Relaxed structures: MoSi2 on InAs(001)

The contact is strained to fit the semiconductor's face, in one or more orientations, and the learned potential PET-MAD chose the terminations. DFT then relaxed each cell, with the semiconductor's middle held.

A periodic cell with two interfaces (As44In40Mo36Si61), relaxed in r2SCAN:
181
Lattice="4.319 8.6379 0 -8.6379 4.319 0 4.0267 -2.3982 39.5357" pbc="T T T"
In -2.159 2.159 0.763
In -6.478 6.478 0.763
In -2.16 6.478 0.763
In 2.159 6.478 0.763
In -2.159 10.797 0.763
As -6.478 4.319 2.291
As -2.159 4.319 2.291
As 2.16 4.319 2.291
As -2.16 8.638 2.291
As 2.159 8.638 2.291
In 0 0 3.817
In -4.319 4.319 3.817
In 0 4.319 3.817
In -4.319 8.638 3.817
In 0 8.638 3.817
As -4.319 2.159 5.344
As 0 2.159 5.344
As -4.319 6.478 5.344
As 0 6.478 5.344
As -4.319 10.797 5.344
In -2.183 6.415 6.846
In -2.172 2.172 6.866
In 2.193 6.399 6.865
In -6.491 6.518 6.895
In -2.157 10.75 6.918
As 2.136 8.602 8.324
As -6.453 4.347 8.432
As -2.164 4.301 8.447
As -2.288 8.524 8.411
As 2.148 4.322 8.525
In -0.042 8.025 9.722
In -0.05 0.124 9.836
In -4.292 4.745 10.012
In -0.05 5.021 9.952
In -4.358 8.486 10.216
As -0.294 10.561 10.922
As 3.012 6.492 12.112
As 1.378 3.497 12.188
Si -0.058 0.694 12.337
Si -4.26 6.383 12.253
Si -2.835 9.348 12.348
Si -2.815 2.064 12.427
Si -1.378 5.023 12.359
Si 0.002 7.899 12.382
Si -5.74 3.553 12.451
Mo 3.598 4.259 13.539
Mo 2.171 1.385 13.584
Mo -0.71 2.822 13.616
Mo -3.562 4.264 13.633
Mo 0.78 5.694 13.608
Mo -2.137 7.159 13.572
Mo 5.049 7.154 13.586
Mo 2.158 8.567 13.618
Mo -0.682 10.068 13.631
Si -4.307 6.429 14.85
Si 0.01 0.673 14.88
Si -2.876 2.109 14.918
Si 1.476 3.547 14.868
Si -5.712 3.561 14.917
Si -1.393 4.999 14.873
Si 2.911 6.401 14.862
Si 0.015 7.869 14.894
Si -2.865 9.306 14.862
Si 2.176 1.392 16.188
Si -0.695 2.829 16.195
Si -3.571 4.278 16.196
Si 3.619 4.263 16.175
Si 0.745 5.704 16.183
Si -2.145 7.145 16.184
Si 5.052 7.146 16.189
Si 2.18 8.578 16.202
Si -0.709 10.022 16.211
Mo 0.02 0.664 17.482
Mo -2.858 2.105 17.49
Mo -5.748 3.55 17.482
Mo 1.46 3.545 17.471
Mo -1.419 4.991 17.478
Mo -4.3 6.427 17.471
Mo 2.899 6.428 17.477
Mo 0.016 7.861 17.484
Mo -2.866 9.304 17.472
Si 2.177 1.389 18.763
Si -0.699 2.827 18.764
Si -3.58 4.267 18.763
Si 3.614 4.265 18.758
Si 0.74 5.704 18.761
Si -2.144 7.145 18.766
Si 5.055 7.144 18.768
Si 2.176 8.582 18.773
Si -0.704 10.023 18.767
Si 0.017 0.665 20.113
Si -2.861 2.106 20.11
Si -5.743 3.544 20.108
Si 1.459 3.549 20.104
Si -1.42 4.985 20.107
Si -4.303 6.427 20.104
Si 2.895 6.42 20.109
Si 0.019 7.865 20.113
Si -2.866 9.306 20.107
Mo 2.176 1.388 21.386
Mo -0.7 2.823 21.379
Mo -3.584 4.27 21.371
Mo 3.616 4.266 21.371
Mo 0.737 5.704 21.383
Mo -2.141 7.147 21.396
Mo 5.053 7.144 21.391
Mo 2.177 8.582 21.403
Mo -0.703 10.022 21.376
Si 0.009 0.656 22.695
Si -2.853 2.098 22.676
Si -5.755 3.549 22.673
Si 1.455 3.538 22.671
Si -1.425 4.995 22.672
Si -4.292 6.429 22.677
Si 2.905 6.432 22.685
Si 0.018 7.861 22.693
Si -2.86 9.305 22.682
Si -3.592 4.236 23.945
Si 2.155 1.374 23.981
Si -0.697 2.822 23.978
Si 3.623 4.277 23.962
Si 0.761 5.723 23.972
Si -0.699 10.016 23.975
Si 5.032 7.142 24.058
Si -2.138 7.188 24.063
Si 2.173 8.565 24.08
Mo 0.02 0.718 25.249
Mo 4.268 2.112 25.235
Mo -2.887 2.159 25.224
Mo -5.677 3.554 25.242
Mo -1.406 4.923 25.216
Mo 5.778 5.019 25.228
Mo 2.877 6.324 25.238
Mo 1.464 3.557 25.318
Mo 0.037 7.878 25.292
As 2.166 1.318 26.627
As -3.585 4.316 26.59
As 0.641 5.728 26.605
As -0.68 10.049 26.635
As -0.692 2.843 26.679
As 3.708 4.294 26.679
In -2.139 7.344 27.242
In 5.099 7.225 27.257
In 2.12 8.417 27.429
In 1.901 4.135 28.743
In -2.276 3.836 28.868
As 6.059 5.847 29.37
As 1.835 1.675 29.532
As -2.474 1.426 29.712
As -2.365 6.299 29.681
As 1.941 6.557 29.677
In -0.493 10.565 30.986
In 3.95 1.927 31.126
In 4.142 6.235 31.127
In -0.257 1.843 31.189
In -0.183 6.339 31.225
As 4.03 -0.268 32.612
As -0.295 4.085 32.641
As 4.023 4.078 32.666
As 4.048 8.35 32.715
As -0.313 8.498 32.692
In 1.867 -0.239 34.191
In -2.452 4.08 34.191
In 1.867 4.08 34.191
In 6.186 4.08 34.191
In 1.867 8.399 34.191
As -2.452 1.921 35.718
As 1.867 1.921 35.718
As -2.452 6.24 35.718
As 1.867 6.24 35.718
As 6.186 6.24 35.718
In -0.292 1.921 37.245
In 4.027 1.921 37.245
In -0.292 6.24 37.245
In 4.027 6.24 37.245
In -0.292 10.559 37.245
As 4.027 -0.239 38.772
As -0.292 4.08 38.772
As 4.027 4.08 38.772
As -0.292 8.399 38.772
As 4.027 8.399 38.772
